Relaxed crystal structures

LiSr2Mg2AlN4 (P21/m), relaxed in r2SCAN:
{"group": "P2_1/m", "cell": {"a": 6.174, "b": 7.188, "c": 6.108, "beta": 90.26}, "sites": [["Sr", "2a", 0, 0, 0], ["Sr", "2e", 0.0379, 0.25, 0.4904], ["Al", "2e", 0.6263, 0.25, 0.8182], ["Li", "2e", 0.6288, 0.75, 0.8693], ["Mg", "4f", 0.3825, 0.5233, 0.6765], ["N", "2e", 0.3077, 0.25, 0.811], ["N", "2e", 0.2811, 0.75, 0.8715], ["N", "4f", 0.7223, 0.4726, 0.6661]]}

LiSrCaMg2AlN4 (P21/m), relaxed in r2SCAN:
{"group": "P2_1/m", "cell": {"a": 6.051, "b": 7.083, "c": 6.015, "beta": 90.62}, "sites": [["Ca", "2a", 0, 0, 0], ["Sr", "2e", 0.0313, 0.25, 0.49], ["Al", "2e", 0.6307, 0.25, 0.828], ["Li", "2e", 0.6417, 0.75, 0.8599], ["Mg", "4f", 0.378, 0.5208, 0.6785], ["N", "2e", 0.3043, 0.25, 0.8181], ["N", "2e", 0.2596, 0.75, 0.8668], ["N", "4f", 0.7247, 0.4763, 0.6748]]}

LiSrCaMg2AlN4 (C2/m), relaxed in r2SCAN:
{"group": "C2/m", "cell": {"a": 11.978, "b": 7.043, "c": 12.161, "beta": 90.54}, "sites": [["Ca", "2a", 0, 0, 0], ["Ca", "2b", 0, 0.5, 0], ["Ca", "4e", 0.25, 0.25, 0], ["Sr", "2c", 0, 0, 0.5], ["Sr", "2d", 0, 0.5, 0.5], ["Sr", "4f", 0.25, 0.25, 0.5], ["Al", "4i", 0.3302, 0, 0.1791], ["Al", "4i", 0.669, 0, 0.3058], ["Li", "4i", 0.8296, 0, 0.1703], ["Li", "4i", 0.1693, 0, 0.3134], ["Mg", "8j", 0.0869, 0.2443, 0.1798], ["Mg", "8j", 0.9123, 0.2438, 0.3047], ["N", "4i", 0.6648, 0, 0.1447], ["N", "4i", 0.1749, 0, 0.1243], ["N", "8j", 0.9122, 0.2691, 0.1298], ["N", "4i", 0.3343, 0, 0.3405], ["N", "4i", 0.8244, 0, 0.3602], ["N", "8j", 0.0869, 0.2683, 0.3546]]}

LiSrCaMg2AlN4 (P21/m), relaxed in r2SCAN:
{"group": "P2_1/m", "cell": {"a": 12.068, "b": 7.083, "c": 6.027, "beta": 90.37}, "sites": [["Ca", "2a", 0, 0, 0], ["Ca", "2e", 0.0164, 0.25, 0.4943], ["Sr", "2b", 0.5, 0, 0], ["Sr", "2e", 0.5189, 0.25, 0.4913], ["Al", "2e", 0.3074, 0.25, 0.8204], ["Al", "2e", 0.1775, 0.75, 0.1772], ["Li", "2e", 0.3099, 0.75, 0.8613], ["Li", "2e", 0.1735, 0.25, 0.1359], ["Mg", "4f", 0.1809, 0.5216, 0.6744], ["Mg", "4f", 0.3034, 0.4774, 0.3229], ["N", "2e", 0.1446, 0.25, 0.8104], ["N", "2e", 0.3407, 0.75, 0.1859], ["N", "2e", 0.1274, 0.75, 0.8676], ["N", "2e", 0.3564, 0.25, 0.1303], ["N", "4f", 0.3563, 0.4755, 0.6668], ["N", "4f", 0.1282, 0.5243, 0.3303]]}

SrMg2AlN3 (Pnnm), relaxed in r2SCAN:
{"group": "Pnnm", "cell": {"a": 6, "b": 17.812, "c": 3.452}, "sites": [["Sr", "2a", 0, 0, 0], ["Sr", "2c", 0, 0.5, 0], ["Al", "4g", 0.3537, 0.1383, 0], ["Mg", "4g", 0.3168, 0.3577, 0], ["Mg", "4g", 0.6701, 0.2609, 0], ["N", "4g", 0.3402, 0.2423, 0], ["N", "4g", 0.6523, 0.0975, 0], ["N", "4g", 0.6874, 0.3952, 0]]}

SrMg2AlN3 (Pbca), relaxed in r2SCAN:
{"group": "Pbca", "cell": {"a": 17.8, "b": 6.92, "c": 5.974}, "sites": [["Sr", "8c", -0.001, 0.124, 0.2588], ["Al", "8c", 0.1383, 0.1217, 0.9293], ["Mg", "8c", 0.1419, 0.6333, 0.9069], ["Mg", "8c", 0.241, 0.3759, 0.0882], ["N", "8c", 0.0967, 0.8906, 0.069], ["N", "8c", 0.1052, 0.3586, 0.1032], ["N", "8c", 0.2431, 0.1242, 0.923]]}

LiSrAl2N3 (P63/mmc), relaxed in r2SCAN:
{"group": "P6_3/mmc", "cell": {"a": 3.301, "c": 17.475}, "sites": [["Sr", "2a", 0, 0, 0], ["Al", "4f", "1/3", "2/3", 0.1491], ["Li", "2d", "1/3", "2/3", 0.75], ["N", "2c", "1/3", "2/3", 0.25], ["N", "4f", "1/3", "2/3", 0.6038]]}

LiBaSrMg2AlN4 (P21/m), relaxed in r2SCAN:
{"group": "P2_1/m", "cell": {"a": 6.359, "b": 7.276, "c": 6.167, "beta": 90.32}, "sites": [["Sr", "2a", 0, 0, 0], ["Ba", "2e", 0.041, 0.25, 0.484], ["Al", "2e", 0.622, 0.25, 0.8211], ["Li", "2e", 0.6244, 0.75, 0.8714], ["Mg", "4f", 0.3856, 0.5239, 0.6791], ["N", "2e", 0.3095, 0.25, 0.8154], ["N", "2e", 0.2827, 0.75, 0.8741], ["N", "4f", 0.7106, 0.4708, 0.6715]]}

LiSrCaMg2AlN4 (C2/m), relaxed in r2SCAN:
{"group": "C2/m", "cell": {"a": 12.08, "b": 7.082, "c": 6.04, "beta": 90.45}, "sites": [["Sr", "4g", 0, 0.2425, 0], ["Ca", "2c", 0, 0, 0.5], ["Ca", "2d", 0, 0.5, 0.5], ["Al", "4i", 0.3133, 0, 0.8265], ["Li", "4i", 0.3176, 0.5, 0.8505], ["Mg", "8j", 0.1883, 0.2672, 0.6728], ["N", "4i", 0.1497, 0, 0.8109], ["N", "4i", 0.1404, 0.5, 0.8639], ["N", "8j", 0.3641, 0.2241, 0.6656]]}

LiSrCaMg2AlN4 (P2/m), relaxed in r2SCAN:
{"group": "P2/m", "cell": {"a": 12.082, "b": 7.09, "c": 6.011, "beta": 90.38}, "sites": [["Sr", "2i", 0, 0.2448, 0], ["Sr", "1c", 0, 0, 0.5], ["Ca", "1f", 0, 0.5, 0.5], ["Ca", "2j", 0.5, 0.7523, 0], ["Sr", "1h", 0.5, 0.5, 0.5], ["Ca", "1g", 0.5, 0, 0.5], ["Al", "2m", 0.3173, 0, 0.8315], ["Al", "2n", 0.1894, 0.5, 0.1701], ["Li", "2n", 0.3242, 0.5, 0.8513], ["Li", "2m", 0.1853, 0, 0.1512], ["Mg", "4o", 0.1925, 0.2679, 0.6765], ["Mg", "4o", 0.3151, 0.2334, 0.325], ["N", "2m", 0.1545, 0, 0.8191], ["N", "2n", 0.3529, 0.5, 0.1792], ["N", "2n", 0.1393, 0.5, 0.8619], ["N", "2m", 0.3683, 0, 0.139], ["N", "4o", 0.3672, 0.2237, 0.6731], ["N", "4o", 0.14, 0.2773, 0.3336]]}
